Relaxed surfaces of Mo2Ti2C3 (R-3m)

Miller indices refer to the conventional cell with roughly a = 3.0 Å, c = 29.3 Å. A slab's termination, or an adsorbate's site, needn't be the most stable one. Unless it was free, the lattice is the bulk crystal's, which may come from another functional.

A (10-17) slab (15 C, 10 Mo and 10 Ti atoms), relaxed in r2SCAN:
35
Lattice="3.0284 0 0 -1.5142 11.523 0 0 0 24.0893" pbc="T T F"
C 0 11.515 7.447
C 1.514 3.091 7.548
Ti 0 1.588 7.617
C 1.514 6.192 7.633
Ti 0 4.579 7.722
Mo 1.514 10.141 7.687
Mo 0 7.563 7.9
Mo 1.514 0.03 9.673
C 0 1.475 9.709
Ti 1.514 3.008 9.765
C 0 4.526 9.793
Ti 1.514 6.019 9.932
C 0 7.58 9.908
Mo 1.514 9.062 10.027
Mo 0 1.451 11.843
C 1.514 2.877 11.92
Ti 0 4.429 11.985
C 1.514 5.952 12.045
Ti 0 7.474 12.104
C 1.514 9.026 12.169
Mo 0 10.452 12.247
Mo 1.514 2.841 14.063
C 0 4.324 14.181
Ti 1.514 5.885 14.158
C 0 7.378 14.297
Ti 1.514 8.896 14.325
Mo 0 0.351 14.416
C 0 10.428 14.38
Mo 0 4.341 16.19
Mo 1.514 1.762 16.402
Ti 0 7.324 16.367
C 1.514 5.711 16.457
C 1.514 8.812 16.541
Ti 0 10.315 16.473
C 0 0.388 16.643

A (1 0 -1 10) slab (18 C, 12 Mo and 12 Ti atoms), relaxed in r2SCAN:
42
Lattice="3.0284 0 0 0 13.1056 0 0 0 25.5158" pbc="T T F"
C 1.514 1.282 7.44
Mo 0 2.637 7.483
C 1.514 11.316 7.841
Ti 0 12.792 7.785
C 1.514 8.255 8.236
Ti 0 9.841 8.154
Mo 0 6.928 8.663
Mo 1.514 4.529 9.269
C 0 3.012 9.434
Ti 1.514 1.461 9.711
C 0 13.077 9.839
Ti 1.514 11.573 10.055
C 0 10.067 10.244
Mo 1.514 8.64 10.436
Mo 0 6.24 11.186
C 1.514 4.78 11.325
Ti 0 3.242 11.58
C 1.514 1.745 11.783
Ti 0 0.237 12.007
C 1.514 11.807 12.198
Mo 0 10.387 12.358
Mo 1.514 7.967 13.158
C 0 6.547 13.318
Ti 1.514 5.011 13.509
C 0 3.504 13.733
Ti 1.514 2.006 13.936
C 0 0.469 14.191
Mo 1.514 12.114 14.329
Mo 0 9.714 15.079
C 1.514 8.287 15.272
Ti 0 6.781 15.461
C 1.514 5.277 15.677
Ti 0 3.788 15.804
C 1.514 2.236 16.082
Mo 0 0.72 16.246
Mo 1.514 11.426 16.852
C 0 10.099 17.28
Ti 1.514 8.513 17.362
Ti 1.514 5.562 17.73
C 0 7.038 17.675
Mo 1.514 2.612 18.033
C 0 3.966 18.075
